Relaxed crystal structures

CoMnF4 (C2/m), relaxed in r2SCAN+U:
{"group": "C2/m", "cell": {"a": 10.896, "b": 6.289, "c": 4.276, "beta": 90.08}, "sites": [["Co", "2a", 0, 0, 0], ["Co", "2d", 0, 0.5, 0.5], ["Mn", "4f", 0.25, 0.25, 0.5], ["F", "4i", 0.1641, 0, 0.2419], ["F", "4i", 0.6621, 0, 0.2727], ["F", "8j", 0.9212, 0.249, 0.255]]}

CoMn2F6 (P21/c), relaxed in r2SCAN+U:
{"group": "P2_1/c", "cell": {"a": 8.227, "b": 4.877, "c": 5.748, "beta": 102.99}, "sites": [["Co", "2a", 0, 0, 0], ["Mn", "4e", 0.3304, 0.0023, 0.7746], ["F", "4e", 0.1055, 0.2711, 0.264], ["F", "4e", 0.217, 0.7893, 0.0269], ["F", "4e", 0.4506, 0.2358, 0.0836]]}
